Relaxed structures from a DFT study of the reaction O-H* + (O)2ZrCl2* → (O)3ZrCl* + HCl (later ligand exchange; following O-H* + ZrCl4 → O-ZrCl3* + HCl and then O-H* + O-ZrCl3* → (O)2ZrCl2* + HCl; the grafted Zr is bonded to two O and one OH of the surface) on amorphous SiO2 with 4.1 OH per nm²

They can include metastable forms and reference structures, such as a clean host or a free molecule. Learned potentials proposed many of the starting structures, and made any amorphous part.

A slab (ClH9O60Si29Zr), relaxed in r2SCAN+rVV10 with the first 34 atoms held:
100
Lattice="12.0481 0 0 -0.1842 12.0409 0 0 0 25" pbc="T T F"
H 6.495 8.504 6
H 1.397 2.37 6.221
H 5.891 4.253 6.189
H 11.44 11.547 6.236
O 0.269 11.59 6.618
O 0.771 2.226 6.933
O 8.161 3.645 7.092
H 10.634 4.226 7.212
Si 6.606 3.958 7.436
Si 6.571 8.685 7.449
Si 0.771 0.764 7.654
O 7.192 10.182 7.744
H 2.94 4.14 7.884
Si 9.444 3.98 8.027
O 5.941 2.668 8.148
O 7.549 7.546 8.092
O 5.076 8.57 8.086
O 2.237 0.405 8.21
O 6.488 5.182 8.481
O 9.145 0.083 8.704
O 11.695 0.874 8.784
O 9.067 5.368 8.81
O 3.884 10.753 8.875
O 9.703 2.679 8.951
Si 7.654 6.183 8.968
Si 7.948 10.878 9
Si 3.326 0.06 9.346
Si 10.2 1.178 9.301
Si 4.285 9.267 9.312
O 8.806 9.659 9.647
O 2.968 8.441 9.835
O 6.863 11.426 10.101
O 5.329 9.28 10.562
O 2.308 11.819 10.685
Si 3.007 4.294 9.33
O 3.004 5.889 9.477
O 4.473 1.167 9.666
Si 5.362 2.524 9.667
O 4.378 3.752 9.985
O 1.808 3.566 10.147
O 7.324 6.391 10.544
Si 2.844 7.025 10.583
O 6.528 2.683 10.801
O 10.389 1.1 10.897
Si 9.181 9.47 11.222
O 1.405 6.787 11.291
O 10.683 9.939 11.516
O 11.744 3.283 11.57
O 4.118 7.053 11.599
Si 1.311 3.295 11.668
O 8.983 7.955 11.704
Si 7.123 11.529 11.707
O 9.081 3.213 11.76
O 8.023 0.903 11.885
Si 10.472 2.363 11.907
Si 4.961 8.416 11.92
Si 7.645 2.46 11.953
Si 7.644 7.077 11.967
Si 1.995 0.262 12.135
O 8.178 10.383 12.111
O 1.933 1.891 12.226
O 0.328 11.728 12.312
O 6.411 8.015 12.466
O 1.721 4.552 12.632
Si 1.181 6.088 12.746
Si 11.504 10.474 12.793
O 5.91 11.499 12.791
O 4.035 9.299 12.899
O 7.901 6.103 13.229
O 11.704 6.116 13.305
O 0.323 9.225 13.324
O 2.709 11.593 13.281
O 10.721 1.793 13.399
O 7.208 2.711 13.495
O 2 7.092 13.738
Si 3.36 10.283 13.992
O 10.544 11.114 13.951
Si 10.338 0.587 14.399
Si 1.203 8.361 14.393
Si 5.917 11.441 14.448
O 8.724 0.604 14.501
Si 8.17 6.711 14.74
O 9.703 7.289 14.683
Si 7.612 1.784 14.785
Si 11.13 6.535 14.792
H 7.961 10.694 14.768
O 2.308 9.432 14.907
O 7.062 10.393 14.948
H 7.075 8.722 15.041
O 4.518 10.843 14.959
O 6.302 0.876 15.098
O 7.106 7.771 15.255
O 0.145 7.643 15.408
O 10.916 5.177 15.66
O 11.056 1.005 15.795
O 8.111 5.499 15.813
O 8.271 2.684 15.932
H 11.18 0.339 16.474
Zr 9.362 4.241 16.489
Cl 9.498 4.359 18.837

A slab (ClH9O60Si29Zr), relaxed in r2SCAN+rVV10 with the first 34 atoms held:
100
Lattice="12.0481 0 0 -0.1842 12.0409 0 0 0 25" pbc="T T F"
H 6.495 8.504 6
H 1.397 2.37 6.221
H 5.891 4.253 6.189
H 11.44 11.547 6.236
O 0.269 11.59 6.618
O 0.771 2.226 6.933
O 8.161 3.645 7.092
H 10.634 4.226 7.212
Si 6.606 3.958 7.436
Si 6.571 8.685 7.449
Si 0.771 0.764 7.654
O 7.192 10.182 7.744
H 2.94 4.14 7.884
Si 9.444 3.98 8.027
O 5.941 2.668 8.148
O 7.549 7.546 8.092
O 5.076 8.57 8.086
O 2.237 0.405 8.21
O 6.488 5.182 8.481
O 9.145 0.083 8.704
O 11.695 0.874 8.784
O 9.067 5.368 8.81
O 3.884 10.753 8.875
O 9.703 2.679 8.951
Si 7.654 6.183 8.968
Si 7.948 10.878 9
Si 3.326 0.06 9.346
Si 10.2 1.178 9.301
Si 4.285 9.267 9.312
O 8.806 9.659 9.647
O 2.968 8.441 9.835
O 6.863 11.426 10.101
O 5.329 9.28 10.562
O 2.308 11.819 10.685
Si 3.007 4.295 9.33
O 3.006 5.889 9.475
O 4.473 1.167 9.666
Si 5.361 2.524 9.667
O 4.377 3.752 9.985
O 1.808 3.567 10.147
O 7.324 6.391 10.544
Si 2.845 7.024 10.582
O 6.527 2.683 10.801
O 10.389 1.1 10.897
Si 9.18 9.47 11.222
O 1.405 6.785 11.288
O 10.682 9.94 11.519
O 11.744 3.284 11.569
O 4.118 7.053 11.599
Si 1.311 3.296 11.668
O 8.982 7.955 11.704
Si 7.122 11.53 11.707
O 9.08 3.214 11.759
O 8.023 0.904 11.884
Si 10.471 2.364 11.906
Si 4.961 8.415 11.92
Si 7.644 2.46 11.953
Si 7.644 7.077 11.968
Si 1.995 0.262 12.135
O 8.176 10.382 12.111
O 1.932 1.891 12.226
O 0.328 11.729 12.312
O 6.41 8.014 12.467
O 1.721 4.551 12.632
Si 1.181 6.089 12.744
Si 11.502 10.476 12.796
O 5.909 11.499 12.79
O 4.034 9.299 12.898
O 7.901 6.103 13.229
O 11.704 6.116 13.302
O 0.32 9.228 13.329
O 2.708 11.592 13.281
O 10.72 1.795 13.399
O 7.206 2.711 13.495
O 1.999 7.094 13.735
Si 3.359 10.282 13.992
O 10.544 11.118 13.953
Si 10.334 0.591 14.4
Si 1.202 8.36 14.393
Si 5.916 11.44 14.448
O 8.72 0.604 14.499
Si 8.172 6.709 14.741
O 9.704 7.287 14.684
Si 7.609 1.784 14.785
Si 11.131 6.532 14.791
H 7.96 10.692 14.761
O 2.308 9.431 14.907
O 7.061 10.392 14.945
H 7.075 8.719 15.042
O 4.518 10.842 14.959
O 6.299 0.875 15.098
O 7.108 7.769 15.258
O 0.147 7.638 15.408
O 10.918 5.172 15.656
O 11.045 1.017 15.797
O 8.114 5.496 15.814
O 8.267 2.681 15.933
H 11.134 0.367 16.496
Zr 9.365 4.235 16.486
Cl 9.51 4.35 18.833

A slab (ClH9O60Si29Zr), relaxed in r2SCAN+rVV10 with the first 34 atoms held:
100
Lattice="12.0481 0 0 -0.1842 12.0409 0 0 0 25" pbc="T T F"
H 6.495 8.504 6
H 1.397 2.37 6.221
H 5.891 4.253 6.189
H 11.44 11.547 6.236
O 0.269 11.59 6.618
O 0.771 2.226 6.933
O 8.161 3.645 7.092
H 10.634 4.226 7.212
Si 6.606 3.958 7.436
Si 6.571 8.685 7.449
Si 0.771 0.764 7.654
O 7.192 10.182 7.744
H 2.94 4.14 7.884
Si 9.444 3.98 8.027
O 5.941 2.668 8.148
O 7.549 7.546 8.092
O 5.076 8.57 8.086
O 2.237 0.405 8.21
O 6.488 5.182 8.481
O 9.145 0.083 8.704
O 11.695 0.874 8.784
O 9.067 5.368 8.81
O 3.884 10.753 8.875
O 9.703 2.679 8.951
Si 7.654 6.183 8.968
Si 7.948 10.878 9
Si 3.326 0.06 9.346
Si 10.2 1.178 9.301
Si 4.285 9.267 9.312
O 8.806 9.659 9.647
O 2.968 8.441 9.835
O 6.863 11.426 10.101
O 5.329 9.28 10.562
O 2.308 11.819 10.685
Si 2.993 4.296 9.325
O 2.967 5.89 9.477
O 4.467 1.172 9.664
Si 5.353 2.532 9.667
O 4.365 3.76 9.976
O 1.792 3.56 10.13
O 7.297 6.464 10.511
Si 2.838 7.027 10.584
O 6.499 2.697 10.813
O 10.372 1.117 10.892
Si 9.158 9.502 11.243
O 1.404 6.798 11.319
O 11.729 3.321 11.551
O 4.123 7.039 11.587
O 10.61 10.051 11.63
Si 1.3 3.299 11.652
O 8.989 7.98 11.732
Si 7.081 11.531 11.712
O 9.034 3.216 11.755
O 7.971 0.908 11.894
Si 10.445 2.4 11.88
Si 4.975 8.397 11.921
Si 7.601 2.465 11.981
Si 7.662 7.076 11.95
Si 2.002 0.271 12.135
O 8.115 10.37 12.122
O 1.928 1.902 12.214
O 0.337 11.752 12.343
O 6.402 7.94 12.525
O 1.76 4.548 12.616
Si 1.22 6.078 12.768
O 5.87 11.45 12.788
O 4.017 9.27 12.885
Si 11.457 10.578 12.899
O 7.996 5.918 13.005
O 10.727 1.807 13.34
O 2.736 11.602 13.267
O 11.772 6.012 13.414
O 0.23 9.269 13.387
O 7.12 2.717 13.516
O 1.98 7.135 13.755
Si 3.364 10.279 13.972
O 10.612 11.279 14.123
Si 1.175 8.415 14.393
Si 5.918 11.349 14.449
O 8.644 0.673 14.456
Si 10.262 0.748 14.463
Si 8.588 5.723 14.492
O 9.392 4.337 14.633
H 7.938 10.457 14.672
Si 7.463 1.765 14.815
O 9.722 6.882 14.804
Si 11.271 6.463 14.902
O 2.287 9.467 14.893
O 7.033 10.295 14.953
O 4.514 10.763 14.97
O 6.195 0.804 15.072
O 0.149 7.697 15.449
O 7.436 5.769 15.627
O 10.69 1.518 15.831
H 6.947 6.581 15.774
O 11.463 5.192 15.981
O 7.98 2.579 16.102
Zr 9.822 3.263 16.244
H 11.952 5.413 16.782
Cl 10.071 3.916 18.519

A slab (ClH9O60Si29Zr), relaxed in r2SCAN+rVV10 with the first 34 atoms held:
100
Lattice="12.0481 0 0 -0.1842 12.0409 0 0 0 25" pbc="T T F"
H 6.495 8.504 6
H 1.397 2.37 6.221
H 5.891 4.253 6.189
H 11.44 11.547 6.236
O 0.269 11.59 6.618
O 0.771 2.226 6.933
O 8.161 3.645 7.092
H 10.634 4.226 7.212
Si 6.606 3.958 7.436
Si 6.571 8.685 7.449
Si 0.771 0.764 7.654
O 7.192 10.182 7.744
H 2.94 4.14 7.884
Si 9.444 3.98 8.027
O 5.941 2.668 8.148
O 7.549 7.546 8.092
O 5.076 8.57 8.086
O 2.237 0.405 8.21
O 6.488 5.182 8.481
O 9.145 0.083 8.704
O 11.695 0.874 8.784
O 9.067 5.368 8.81
O 3.884 10.753 8.875
O 9.703 2.679 8.951
Si 7.654 6.183 8.968
Si 7.948 10.878 9
Si 3.326 0.06 9.346
Si 10.2 1.178 9.301
Si 4.285 9.267 9.312
O 8.806 9.659 9.647
O 2.968 8.441 9.835
O 6.863 11.426 10.101
O 5.329 9.28 10.562
O 2.308 11.819 10.685
Si 3.007 4.295 9.329
O 3.007 5.889 9.473
O 4.473 1.167 9.666
Si 5.361 2.524 9.666
O 4.377 3.752 9.984
O 1.807 3.567 10.146
O 7.325 6.391 10.544
Si 2.845 7.024 10.58
O 6.527 2.684 10.799
O 10.388 1.101 10.897
Si 9.179 9.472 11.224
O 1.405 6.784 11.285
O 10.678 9.946 11.526
O 11.744 3.284 11.568
O 4.119 7.052 11.597
Si 1.311 3.295 11.667
O 8.982 7.956 11.705
Si 7.121 11.53 11.707
O 9.079 3.215 11.759
O 8.021 0.905 11.882
Si 10.47 2.366 11.905
Si 4.961 8.414 11.919
Si 7.642 2.461 11.952
Si 7.645 7.077 11.968
Si 1.995 0.261 12.135
O 8.174 10.383 12.112
O 1.933 1.891 12.225
O 0.328 11.73 12.315
O 6.41 8.013 12.467
O 1.723 4.551 12.631
Si 1.182 6.088 12.741
Si 11.5 10.48 12.803
O 5.907 11.498 12.79
O 4.034 9.296 12.898
O 7.904 6.102 13.229
O 11.705 6.115 13.299
O 0.315 9.229 13.337
O 2.71 11.59 13.279
O 10.717 1.8 13.399
O 7.201 2.712 13.493
O 1.999 7.095 13.731
Si 3.359 10.28 13.991
O 10.549 11.128 13.965
Si 10.328 0.6 14.403
Si 1.202 8.359 14.394
Si 5.914 11.437 14.447
O 8.713 0.605 14.492
Si 8.176 6.704 14.741
O 9.708 7.282 14.684
Si 7.601 1.783 14.783
Si 11.135 6.526 14.789
H 7.958 10.685 14.756
O 2.308 9.429 14.907
O 7.06 10.39 14.945
H 7.076 8.712 15.044
O 4.517 10.838 14.959
O 6.293 0.873 15.096
O 7.113 7.763 15.261
O 0.15 7.63 15.409
O 10.923 5.164 15.651
O 11.023 1.046 15.803
O 8.122 5.489 15.811
O 8.259 2.678 15.932
H 11.104 0.408 16.514
Zr 9.372 4.223 16.48
Cl 9.519 4.336 18.827
